Relaxed surfaces of Mn2Al9C5N (P3m1)

Miller indices refer to the conventional cell with roughly a = 3.3 Å, c = 23.1 Å. A slab's termination, or an adsorbate's site, needn't be the most stable one. Unless it was free, the lattice is the bulk crystal's, which may come from another functional.

A (0001) slab (18 Al, 10 C, 4 Mn and 2 N atoms), relaxed in r2SCAN with the first 18 atoms held:
34
Lattice="3.3283 0 0 0 5.7463 0 0 0 34.9468" pbc="T T F"
Al 1.664 0.899 11.345
Al 0 3.772 11.345
C 1.664 0.896 13.261
C 0 3.769 13.261
Al 1.664 2.814 13.598
Al 0 5.687 13.598
Al 1.664 0.895 15.434
Al 0 3.768 15.434
C 1.664 2.813 15.765
C 0 5.686 15.765
Al 1.664 2.805 17.697
Al 0 5.678 17.697
Mn 0 1.886 19.662
Mn 1.664 4.76 19.662
Mn 1.664 2.651 21.643
Mn 0 5.524 21.643
Al 0 1.743 23.595
Al 1.664 4.616 23.595
Al 1.664 2.81 7.187
Al 0 5.684 7.187
C 0 1.855 7.412
C 1.664 4.728 7.412
Al 0 1.853 9.35
Al 1.664 4.726 9.35
C 1.664 2.813 10.352
C 0 5.686 10.352
C 0 1.733 25.523
C 1.664 4.606 25.523
Al 1.664 2.688 25.818
Al 0 5.561 25.818
Al 0 1.732 27.717
Al 1.664 4.605 27.717
N 1.664 2.688 27.853
N 0 5.561 27.853

A (0001) slab (18 Al, 10 C, 4 Mn and 2 N atoms), relaxed in r2SCAN with the first 18 atoms held:
34
Lattice="3.3283 0 0 0 5.7463 0 0 0 34.9362" pbc="T T F"
Al 0 1.853 11.354
Al 1.664 4.726 11.354
C 1.664 2.813 12.354
C 0 5.686 12.354
Al 1.664 0.899 13.345
Al 0 3.772 13.345
C 1.664 0.896 15.262
C 0 3.769 15.262
Al 1.664 2.814 15.598
Al 0 5.687 15.598
Al 1.664 0.895 17.434
Al 0 3.768 17.434
C 1.664 2.813 17.766
C 0 5.686 17.766
Al 1.664 2.805 19.697
Al 0 5.678 19.697
Mn 0 1.886 21.663
Mn 1.664 4.76 21.663
N 1.664 2.809 7.1
N 0 5.682 7.1
Al 0 1.853 7.238
Al 1.664 4.727 7.238
Al 1.664 2.81 9.124
Al 0 5.683 9.124
C 0 1.855 9.439
C 1.664 4.728 9.439
Mn 1.664 2.65 23.647
Mn 0 5.524 23.647
Al 0 1.743 25.604
Al 1.664 4.616 25.604
C 0 1.731 27.557
C 1.664 4.605 27.557
Al 1.664 2.687 27.746
Al 0 5.561 27.746
